Relaxed structures: P31c Ge3N4(10-10) on Fm-3m PbF2(110)

1 cell of Ge3N4(10-10) on 2 of PbF2(110), with [0001] along [001]; the film is strained by +1.6% and −0.7% in the plane and −0.3% along its normal. The learned potential PET-MAD placed the film on the substrate, for up to three pairs of terminations. DFT then relaxed up to 6 Å on each side of the interface, with the rest of the substrate held and the rest of the film rigid, and the same atoms of each slab alone.

The interface (36 F, 36 Ge, 48 N and 18 Pb atoms), relaxed in r2SCAN+rVV10:
138
Lattice="0 5.8937 0 -8.335 0 0 0 0 53.76" pbc="T T F"
F -6.251 4.497 7.349
F -2.084 4.497 7.349
Pb -4.185 5.891 7.307
Pb -0.018 5.891 7.307
F -6.25 1.389 7.37
F -2.082 1.389 7.37
F -4.168 1.4 9.211
F -0.001 1.4 9.211
Pb -6.255 2.947 9.187
Pb -2.087 2.947 9.187
F -4.171 4.49 9.206
F -0.004 4.49 9.206
F -6.252 1.457 11.425
F -2.084 1.457 11.425
F -6.248 4.429 11.417
F -2.081 4.429 11.417
Pb -4.172 5.891 11.432
Pb -0.005 5.891 11.432
F -4.168 1.473 13.489
F 0 1.473 13.489
Pb -6.251 2.947 13.489
Pb -2.084 2.947 13.489
F -4.168 4.42 13.489
F 0 4.42 13.489
Pb -4.168 0 15.573
Pb 0 0 15.573
F -6.251 1.473 15.573
F -2.084 1.473 15.573
F -6.251 4.42 15.573
F -2.084 4.42 15.573
F -4.168 1.473 17.657
F 0 1.473 17.657
Pb -6.251 2.947 17.657
Pb -2.084 2.947 17.657
F -4.168 4.42 17.657
F 0 4.42 17.657
F -2.11 1.571 19.757
F -6.205 1.651 19.756
F -6.302 4.373 19.762
F -2.046 4.417 19.773
Pb -8.331 5.803 19.791
Pb -4.161 5.817 19.789
F -4.193 4.112 21.509
F -0.024 3.947 21.684
F -4.201 1.394 21.81
Pb -6.112 2.729 21.766
Pb -2.271 2.79 21.828
F -7.037 0.47 21.964
F -1.411 0.458 22.144
Pb -8.327 5.354 23.518
F -2.154 4.202 24.156
F -7.845 2.087 24.346
F -5.812 5.609 24.534
Pb -2.981 0.149 25.213
Ge -7.738 2.384 26.089
Ge -6.019 5.378 26.298
N -7.32 4.131 26.416
N -6.715 1.113 26.842
N -1.075 2.664 26.843
N -4.324 5.081 26.765
N -1.501 5.762 26.963
Ge -0.549 4.353 27.443
Ge -1.487 1.321 28.035
Ge -3.992 5.468 28.528
Ge -6.691 1.279 28.703
N -3.16 1.224 28.828
N -5.787 2.768 29.241
N -0.099 4.303 29.235
N -5.74 5.693 29.201
N -0.095 1.329 29.27
N -3.121 4.128 29.473
Ge -4.028 2.535 29.786
Ge -6.692 4.265 29.831
Ge -1.517 4.28 30.398
Ge -0.45 1.337 31.048
N -1.475 2.78 31.466
N -1.415 5.734 31.489
N -4.291 2.159 31.58
N -6.654 4.127 31.664
N -7.209 1.19 31.982
Ge -5.968 2.521 32.262
Ge -2.851 2.522 32.673
Ge -7.019 5.469 32.864
Ge -1.802 5.468 33.273
N -3.044 4.138 33.552
N -2.483 1.182 33.873
N -5.579 2.785 34.045
N -0.124 5.106 33.955
N -5.642 5.727 34.07
Ge -4.615 4.284 34.506
Ge -5.698 1.331 35.138
Ge -2.54 1.336 35.703
Ge -8.219 5.497 35.737
N -7.338 1.209 35.986
N -4.277 1.325 36.312
N -1.633 2.793 36.327
N -4.276 4.273 36.31
N -1.632 5.74 36.295
N -7.335 4.155 36.636
Ge -8.22 2.552 36.885
Ge -2.54 4.285 36.92
Ge -5.696 4.278 37.485
Ge -4.615 1.338 38.116
N -5.643 2.78 38.553
N -5.583 5.734 38.575
N -0.123 2.159 38.666
N -2.487 4.127 38.75
N -3.041 1.19 39.068
Ge -1.8 2.521 39.348
Ge -7.018 2.522 39.759
Ge -2.851 5.469 39.95
Ge -5.969 5.468 40.359
N -7.211 4.138 40.638
N -6.651 1.182 40.959
N -4.292 5.106 41.041
N -1.412 2.785 41.131
N -1.474 5.727 41.156
Ge -0.468 4.285 41.556
Ge -1.531 1.32 42.219
Ge -6.715 1.304 42.784
Ge -4.023 5.458 42.868
N -3.081 1.142 43.198
N -0.14 4.287 43.332
N -5.807 5.692 43.329
N -0.112 1.276 43.363
N -5.904 2.641 43.721
Ge -6.743 4.248 43.835
N -3.192 4.163 43.865
Ge -3.395 2.382 44.587
Ge -1.509 4.314 44.573
Ge -0.568 1.399 45.142
N -1.709 2.708 45.412
Ge -5.933 2.316 45.658
N -6.689 4.069 45.744
N -1.027 5.591 45.808
N -4.319 1.837 46.015
N -7.351 1.293 46.21
Ge -7.639 5.401 46.392

The strained slab of P31c Ge3N4(10-10) alone (36 Ge and 48 N atoms), relaxed in r2SCAN+rVV10:
84
Lattice="0 5.8937 0 -8.335 0 0 0 0 33.6" pbc="T T F"
Ge -7.63 2.459 6.764
N -7.342 4.233 6.917
N -4.3 4.79 7.074
N -1.022 2.661 7.319
N -6.681 1.116 7.357
Ge -5.92 5.256 7.443
N -1.718 5.673 7.69
Ge -0.571 4.37 7.961
Ge -1.518 1.379 8.539
Ge -3.403 5.333 8.519
N -3.192 1.217 9.255
Ge -6.746 1.304 9.261
N -5.911 5.59 9.383
N -0.114 4.25 9.74
N -0.143 1.363 9.779
N -5.811 2.745 9.785
N -3.07 4.08 9.892
Ge -4.025 2.513 10.242
Ge -6.719 4.253 10.326
Ge -1.534 4.274 10.887
Ge -0.471 1.346 11.553
N -1.48 2.787 11.957
N -1.42 5.741 11.979
N -4.295 2.166 12.07
N -6.659 4.134 12.154
N -7.214 1.197 12.472
Ge -5.973 2.528 12.752
Ge -2.856 2.529 13.163
Ge -7.024 5.476 13.354
Ge -1.806 5.474 13.763
N -3.048 4.144 14.043
N -2.488 1.188 14.363
N -0.129 5.112 14.445
N -5.584 2.791 14.536
N -5.647 5.734 14.56
Ge -4.62 4.291 14.996
Ge -5.703 1.337 15.628
Ge -2.544 1.343 16.193
Ge -8.223 5.504 16.227
N -7.342 1.216 16.477
N -4.282 1.332 16.802
N -1.638 2.8 16.817
N -4.281 4.279 16.8
N -1.637 5.746 16.785
N -7.34 4.162 17.126
Ge -8.224 2.559 17.375
Ge -2.545 4.291 17.41
Ge -5.7 4.285 17.975
Ge -4.62 1.344 18.607
N -5.647 2.787 19.043
N -5.587 5.741 19.065
N -0.128 2.166 19.156
N -2.492 4.134 19.24
N -3.046 1.197 19.558
Ge -1.805 2.528 19.838
Ge -7.023 2.529 20.249
Ge -2.856 5.476 20.44
Ge -5.974 5.474 20.849
N -7.216 4.144 21.128
N -6.655 1.188 21.449
N -4.297 5.112 21.531
N -1.416 2.791 21.621
N -1.479 5.734 21.646
Ge -0.473 4.292 22.046
Ge -1.536 1.326 22.709
Ge -6.719 1.311 23.274
Ge -4.028 5.465 23.358
N -3.086 1.149 23.688
N -0.145 4.294 23.823
N -5.812 5.699 23.819
N -0.117 1.283 23.854
N -5.908 2.648 24.211
Ge -6.748 4.255 24.325
N -3.197 4.17 24.355
Ge -3.4 2.388 25.077
Ge -1.514 4.32 25.063
Ge -0.573 1.406 25.632
N -1.714 2.715 25.902
Ge -5.938 2.323 26.148
N -6.693 4.076 26.234
N -1.032 5.598 26.298
N -4.324 1.844 26.505
N -7.355 1.3 26.7
Ge -7.643 5.407 26.882
